Relaxed crystal structures

ScOF (P21/c), relaxed in PBE0:
{"group": "P2_1/c", "cell": {"a": 5.18, "b": 5.141, "c": 5.237, "beta": 99.93}, "sites": [["Sc", "4e", 0.1912, 0.026, 0.2879], ["O", "4e", 0.0419, 0.7465, 0.5121], ["F", "4e", 0.4443, 0.1753, 0.6572]]}

LaSeI (R-3m), relaxed in r2SCAN:
{"group": "R-3m", "cell": {"a": 4.9, "c": 33.973}, "sites": [["La", "6c", 0, 0, 0.1098], ["Se", "6c", 0, 0, 0.199], ["I", "6c", 0, 0, 0.386]]}

LaSeI (Pmmn), relaxed in r2SCAN:
{"group": "Pmmn", "origin": 2, "cell": {"a": 5.832, "b": 4.596, "c": 9.59}, "sites": [["La", "2b", 0.25, 0.75, 0.1357], ["Se", "2a", 0.25, 0.25, 0.9319], ["I", "2a", 0.25, 0.25, 0.3691]]}
